Relaxed point defects in Hf2NSc (R3m)

Each is one defect in a periodic cell, named by the atoms that it adds and removes. Nearby atoms may have rearranged, and its site needn't be the most stable one. Unless it was free, the lattice is the bulk crystal's, which may come from another functional.

O in place of one N atom (Hf98N48OSc49), relaxed in r2SCAN:
196
Lattice="7.9774 2.7635 0 1.5955 8.2904 0 1.5955 0.9212 53.7259" pbc="T T T"
Hf 1.596 2.764 -0.002
Hf 4.785 2.763 0
Hf 7.976 2.763 -0.002
Hf 3.19 5.527 -0.004
Hf 6.381 5.528 -0.002
Hf 4.787 8.29 0
Hf 7.977 8.292 0
N 3.19 1.842 1.291
N 1.595 4.606 1.293
N 4.786 4.606 1.293
N 7.977 4.606 1.294
N 3.19 7.37 1.293
N 6.382 7.37 1.291
N 7.977 10.134 1.291
Sc 1.593 0.92 2.611
Sc 3.191 3.689 2.613
Sc 6.381 3.687 2.611
Sc 1.598 6.447 2.613
Sc 4.783 6.447 2.613
Sc 7.979 6.448 2.611
Sc 6.381 9.212 2.62
N 1.601 2.758 3.909
N 4.786 2.756 3.915
N 3.19 5.527 3.902
N 6.383 5.536 3.909
N 4.792 8.295 3.915
N 7.97 8.294 3.915
N 9.564 11.052 3.909
Sc 3.159 1.86 5.169
Sc 1.591 4.614 5.193
Sc 4.781 4.599 5.193
Sc 7.977 4.606 5.193
Sc 6.382 7.334 5.169
Sc 3.199 7.369 5.193
Sc 8.007 10.151 5.169
N 1.61 0.925 6.491
N 3.2 3.674 6.491
N 6.377 3.67 6.491
N 1.58 6.445 6.491
N 4.79 6.463 6.491
N 7.966 6.46 6.491
O 6.381 9.212 6.489
Sc 1.599 2.755 7.786
Sc 4.785 2.8 7.812
Sc 3.19 5.528 7.786
Sc 6.386 5.536 7.786
Sc 4.754 8.272 7.812
Sc 8.008 8.273 7.812
Sc 9.562 11.055 7.786
N 3.198 1.84 9.065
N 1.587 4.614 9.071
N 4.783 4.596 9.071
N 7.977 4.606 9.079
N 3.2 7.373 9.071
N 6.38 7.378 9.065
N 7.97 10.129 9.065
Sc 1.591 0.924 10.38
Sc 3.189 3.686 10.382
Sc 6.384 3.687 10.38
Sc 1.596 6.45 10.382
Sc 4.786 6.447 10.382
Sc 7.977 6.445 10.38
Sc 6.381 9.212 10.373
N 1.595 2.765 11.673
N 4.784 2.765 11.676
N 3.19 5.528 11.672
N 6.38 5.528 11.673
N 4.786 8.29 11.676
N 7.978 8.292 11.676
N 9.572 11.054 11.673
Sc 3.191 1.842 12.95
Sc 1.593 4.607 12.952
Sc 4.786 4.605 12.952
Sc 7.976 4.607 12.954
Sc 3.191 7.371 12.952
Sc 6.381 7.371 12.95
Sc 7.975 10.133 12.95
N 1.594 0.922 14.288
N 3.19 3.686 14.289
N 6.381 3.686 14.288
N 4.785 6.449 14.289
N 7.977 6.448 14.288
N 6.381 9.212 14.289
N 9.572 9.212 14.289
Sc 1.595 2.764 15.508
Sc 4.785 2.764 15.508
Sc 3.19 5.528 15.508
Sc 6.381 5.528 15.508
Sc 4.786 8.291 15.508
Sc 7.976 8.291 15.508
Sc 9.571 11.054 15.508
N 3.19 1.843 16.929
N 1.594 4.607 16.929
N 4.785 4.607 16.929
N 7.976 4.607 16.929
N 3.19 7.37 16.929
N 6.381 7.37 16.929
N 7.976 10.134 16.929
Sc 1.594 0.922 18.059
Sc 3.19 3.686 18.059
Sc 6.381 3.686 18.059
Sc 4.785 6.449 18.059
Sc 7.976 6.449 18.059
Sc 6.381 9.213 18.06
Sc 9.571 9.213 18.059
Hf 3.193 1.841 20.858
Hf 1.598 4.605 20.858
Hf 4.788 4.604 20.858
Hf 7.979 4.604 20.858
Hf 3.193 7.368 20.858
Hf 6.384 7.368 20.858
Hf 7.979 10.132 20.858
Hf 1.597 0.92 23.303
Hf 3.193 3.683 23.302
Hf 6.384 3.683 23.302
Hf 4.789 6.446 23.302
Hf 7.979 6.447 23.302
Hf 6.384 9.21 23.302
Hf 9.575 9.21 23.302
Hf 3.193 1.841 25.873
Hf 1.597 4.604 25.873
Hf 4.788 4.605 25.873
Hf 7.979 4.604 25.873
Hf 3.193 7.368 25.872
Hf 6.384 7.368 25.874
Hf 7.98 10.131 25.873
Hf 1.597 0.92 28.39
Hf 3.193 3.683 28.39
Hf 6.384 3.684 28.39
Hf 4.788 6.447 28.39
Hf 7.979 6.447 28.391
Hf 6.384 9.21 28.391
Hf 9.575 9.21 28.39
Hf 3.192 1.841 30.925
Hf 4.788 4.605 30.925
Hf 7.979 4.605 30.924
Hf 3.192 7.368 30.925
Hf 6.383 7.368 30.924
Hf 9.574 7.368 30.925
Hf 7.979 10.132 30.925
Hf 1.597 0.92 33.453
Hf 3.192 3.684 33.453
Hf 6.383 3.684 33.453
Hf 4.788 6.447 33.453
Hf 7.979 6.447 33.452
Hf 6.383 9.211 33.453
Hf 9.574 9.211 33.453
Hf 3.192 1.842 35.98
Hf 4.788 4.605 35.98
Hf 7.978 4.605 35.98
Hf 3.192 7.368 35.98
Hf 6.383 7.368 35.98
Hf 9.574 7.369 35.98
Hf 7.978 10.132 35.98
Hf 1.596 0.921 38.508
Hf 3.192 3.684 38.509
Hf 6.383 3.684 38.508
Hf 4.787 6.447 38.508
Hf 7.978 6.447 38.509
Hf 6.383 9.211 38.509
Hf 9.574 9.211 38.508
Hf 3.192 1.842 41.036
Hf 4.787 4.605 41.036
Hf 7.978 4.606 41.036
Hf 3.192 7.368 41.036
Hf 6.383 7.369 41.036
Hf 9.574 7.369 41.036
Hf 7.978 10.132 41.036
Hf 1.596 0.921 43.567
Hf 3.191 3.684 43.567
Hf 6.382 3.684 43.568
Hf 4.787 6.448 43.567
Hf 7.978 6.448 43.567
Hf 6.383 9.211 43.567
Hf 9.573 9.211 43.567
Hf 3.191 1.842 46.095
Hf 4.787 4.606 46.095
Hf 7.978 4.606 46.096
Hf 3.191 7.369 46.096
Hf 6.382 7.369 46.095
Hf 9.573 7.369 46.095
Hf 7.977 10.132 46.096
Hf 1.595 0.921 48.626
Hf 3.191 3.685 48.626
Hf 6.382 3.684 48.626
Hf 4.786 6.448 48.626
Hf 7.977 6.448 48.626
Hf 6.382 9.212 48.626
Hf 9.573 9.212 48.626
Hf 3.191 1.843 51.168
Hf 4.786 4.606 51.168
Hf 7.977 4.606 51.168
Hf 3.19 7.369 51.168
Hf 6.382 7.37 51.168
Hf 9.572 7.369 51.168
Hf 7.977 10.133 51.17
